Relaxed structures from a DFT study of F on N's site at the coherent twin boundary through the cations on (111) in TiN (Fm-3m)

They can include metastable forms and reference structures, such as a clean host or a free molecule. Learned potentials proposed many of the starting structures, and made any amorphous part.

A guest at one site (FN125Ti126), relaxed in r2SCAN:
252
Lattice="8.9782 0 0 -4.4891 7.7754 0 0 0 34.3876" pbc="T T T"
Ti 4.489 0.848 1.137
Ti 2.979 3.464 1.137
Ti 6 3.464 1.137
Ti 0 3.444 1.153
Ti -1.506 6.053 1.153
Ti 1.506 6.053 1.153
Ti 1.629 0.941 1.267
Ti 7.349 0.941 1.267
Ti 4.489 5.894 1.267
N 0 1.716 2.354
N 3.01 1.738 2.394
N 5.968 1.738 2.394
N -1.497 4.32 2.378
N 1.497 4.32 2.378
N 4.489 4.299 2.394
N -3.003 6.918 2.354
N 0 6.912 2.378
N 3.003 6.918 2.354
Ti 0 0 3.57
Ti -1.474 2.597 3.612
Ti 1.474 2.597 3.612
Ti 4.489 2.592 3.565
Ti -2.977 5.2 3.612
Ti 0 5.184 3.579
Ti 2.977 5.2 3.612
Ti -1.503 7.753 3.612
Ti 1.503 7.753 3.612
N 1.497 0.864 4.834
N 4.489 0.871 4.834
N 7.481 0.864 4.834
N 0 3.464 4.837
N 2.999 3.452 4.834
N 5.98 3.452 4.834
N -1.489 6.043 4.837
N 1.489 6.043 4.837
N 4.489 6.047 4.834
Ti 0 1.722 6.048
Ti -1.49 4.323 6.047
Ti 1.49 4.323 6.047
Ti -2.997 6.914 6.048
Ti 0 6.904 6.047
Ti 2.997 6.914 6.048
Ti 2.993 1.728 6.065
Ti 5.986 1.728 6.065
Ti 4.489 4.32 6.065
N 0 0 7.244
N 2.993 0 7.238
N 5.985 0 7.238
N -1.496 2.592 7.238
N 1.496 2.592 7.238
N 4.489 2.592 7.244
N -2.992 5.184 7.238
N 0 5.184 7.244
N 2.992 5.184 7.238
Ti 1.496 0.864 8.534
Ti 4.489 0.863 8.531
Ti 7.483 0.864 8.534
Ti 0 3.456 8.533
Ti 2.992 3.456 8.531
Ti 5.986 3.456 8.531
Ti -1.496 6.047 8.533
Ti 1.496 6.047 8.533
Ti 4.489 6.048 8.534
N 0 0 9.827
N 2.992 0.001 9.826
N 5.986 0.001 9.826
N 1.497 2.591 9.826
N 4.489 2.592 9.829
N 7.481 2.591 9.826
N 0 5.184 9.827
N 2.994 5.184 9.826
N 5.984 5.184 9.826
Ti 0 1.728 11.015
Ti 2.993 1.728 11.015
Ti 5.985 1.728 11.015
Ti -1.496 4.32 11.013
Ti 1.496 4.32 11.013
Ti 4.489 4.32 11.015
Ti -2.993 6.912 11.015
Ti 0 6.911 11.013
Ti 2.993 6.912 11.015
N 1.496 0.864 12.233
N 4.489 0.864 12.232
N 7.482 0.864 12.233
N 0 3.456 12.232
N 2.993 3.456 12.232
N 5.985 3.456 12.232
N -1.496 6.047 12.232
N 1.496 6.047 12.232
N 4.489 6.048 12.233
Ti 0 0 13.47
Ti 2.993 0 13.469
Ti 5.985 0 13.469
Ti -1.497 2.592 13.469
Ti 1.497 2.592 13.469
Ti 4.489 2.592 13.469
Ti -2.993 5.183 13.469
Ti 0 5.184 13.469
Ti 2.993 5.183 13.469
N 0 1.728 14.683
N 2.993 1.728 14.683
N 5.985 1.728 14.683
N -1.496 4.32 14.682
N 1.496 4.32 14.682
N 4.489 4.32 14.683
N -2.993 6.911 14.683
N 0 6.911 14.682
N 2.993 6.911 14.683
Ti 1.496 0.864 15.898
Ti 4.489 0.864 15.898
Ti 7.482 0.864 15.898
Ti 0 3.456 15.898
Ti 2.993 3.456 15.898
Ti 5.986 3.456 15.898
Ti -1.496 6.048 15.898
Ti 1.496 6.048 15.898
Ti 4.489 6.048 15.898
N 0 0 17.121
N 2.993 0 17.121
N 5.985 0 17.121
N -1.496 2.592 17.121
N 1.496 2.592 17.121
N 4.489 2.592 17.121
N -2.993 5.184 17.121
N 0 5.184 17.121
N 2.993 5.184 17.121
Ti 0 1.728 18.344
Ti 2.993 1.728 18.345
Ti 5.986 1.728 18.345
Ti -1.496 4.32 18.344
Ti 1.496 4.32 18.344
Ti 4.489 4.32 18.345
Ti -2.993 6.911 18.344
Ti 0 6.912 18.344
Ti 2.993 6.911 18.344
N 1.496 0.864 19.56
N 4.489 0.864 19.56
N 7.482 0.864 19.56
N 0 3.456 19.56
N 2.993 3.456 19.56
N 5.985 3.456 19.56
N -1.496 6.047 19.56
N 1.496 6.047 19.56
N 4.489 6.047 19.56
Ti 0 0 20.772
Ti 2.993 0 20.773
Ti 5.985 0 20.773
Ti -1.496 2.592 20.773
Ti 1.496 2.592 20.773
Ti 4.489 2.592 20.774
Ti -2.992 5.183 20.773
Ti 0 5.184 20.773
Ti 2.992 5.183 20.773
N 0 1.727 22.009
N 2.993 1.728 22.01
N 5.985 1.728 22.01
N -1.496 4.32 22.01
N 1.496 4.32 22.01
N 4.489 4.319 22.01
N -2.993 6.912 22.009
N 0 6.911 22.01
N 2.993 6.912 22.009
Ti 1.496 0.864 23.227
Ti 4.489 0.864 23.23
Ti 7.482 0.864 23.227
Ti 0 3.456 23.227
Ti 2.993 3.456 23.23
Ti 5.985 3.456 23.23
Ti -1.496 6.047 23.227
Ti 1.496 6.047 23.227
Ti 4.489 6.048 23.227
N 0 0 24.415
N -1.495 2.592 24.417
N 1.495 2.592 24.417
N 4.489 2.592 24.415
N -2.992 5.185 24.417
N 0 5.184 24.413
N 2.992 5.185 24.417
N -1.497 7.774 24.417
N 1.497 7.774 24.417
Ti 0 1.727 25.708
Ti 2.993 1.728 25.709
Ti 5.985 1.728 25.709
Ti -1.497 4.319 25.711
Ti 1.497 4.319 25.711
Ti 4.489 4.319 25.709
Ti -2.993 6.912 25.708
Ti 0 6.912 25.711
Ti 2.993 6.912 25.708
N 0 0 26.998
N 2.993 0 27.004
N 5.985 0 27.004
N -1.497 2.592 27.004
N 1.497 2.592 27.004
N 4.489 2.592 26.998
N -2.993 5.183 27.004
N 0 5.184 26.999
N 2.993 5.183 27.004
Ti 1.492 0.861 28.195
Ti 4.489 0.871 28.195
Ti 7.487 0.861 28.195
Ti 0 3.455 28.177
Ti 2.999 3.452 28.195
Ti 5.979 3.452 28.195
Ti -1.497 6.048 28.177
Ti 1.497 6.048 28.177
Ti 4.489 6.053 28.195
N 0 1.729 29.408
N 3 1.732 29.405
N 5.978 1.732 29.405
N -1.491 4.323 29.408
N 1.491 4.323 29.408
N 4.489 4.311 29.405
N -2.992 6.911 29.408
N 0 6.905 29.408
N 2.992 6.911 29.408
Ti 2.986 0.022 30.63
Ti 5.992 0.022 30.63
Ti 1.512 2.575 30.63
Ti 7.466 2.575 30.63
Ti 3.015 5.178 30.63
Ti 5.963 5.178 30.63
Ti 0 0 30.672
Ti 4.489 2.592 30.664
Ti 0 5.184 30.677
N 0 3.476 31.848
N -1.479 6.037 31.848
N 1.479 6.037 31.848
N 1.486 0.858 31.888
N 4.489 0.864 31.865
N 7.493 0.858 31.888
N 2.992 3.456 31.865
N 5.986 3.456 31.865
N 4.489 6.06 31.888
Ti 0 1.881 32.975
Ti -2.86 6.835 32.975
Ti 2.86 6.835 32.975
Ti 2.983 1.722 33.089
Ti 5.995 1.722 33.089
Ti -1.51 4.312 33.105
Ti 1.51 4.312 33.105
Ti 4.489 4.331 33.089
Ti 0 6.928 33.105
F 0 0 34.315
N 2.96 0 34.315
N 6.018 0 34.315
N -1.48 2.563 34.315
N 1.48 2.563 34.315
N 4.489 2.592 34.312
N -3.009 5.212 34.315
N 0 5.184 34.318
N 3.009 5.212 34.315
